Relaxed surfaces of MnTiO3 (R-3)

Miller indices refer to the conventional cell with roughly a = 5.1 Å, c = 14.3 Å. A slab's termination, or an adsorbate's site, needn't be the most stable one. Unless it was free, the lattice is the bulk crystal's, which may come from another functional.

A (0001) slab with CH3 added as an adsorbate (CH3Mn4O12Ti4, net moment 1 μB), relaxed in HSE06+D4 with the first 11 atoms held:
24
Lattice="5.1169 0 0 -2.5584 4.4313 0 0 0 23.4733" pbc="T T F"
Mn 0 0 6.627
O 3.221 0.039 7.016
O 0.982 1.622 7.016
O 3.472 2.77 7.016
Ti 0 2.954 7.864
Ti 2.558 1.477 8.313
O -0.885 1.635 9.209
O 1.584 2.847 9.209
O -0.7 4.38 9.209
Mn 0 0 10.16
Mn 0 2.954 10.814
O 3.538 0.13 11.773
O 0.902 1.302 11.773
O 3.235 2.999 11.773
Ti 2.558 1.477 12.659
Ti 0 0 13.093
O 1.649 0.159 13.922
O 4.154 1.349 13.921
O 1.872 2.923 13.922
Mn 0 2.955 14.426
C 0.004 2.96 16.421
H 0.565 2.076 16.718
H -1.043 2.916 16.718
H 0.489 3.888 16.715
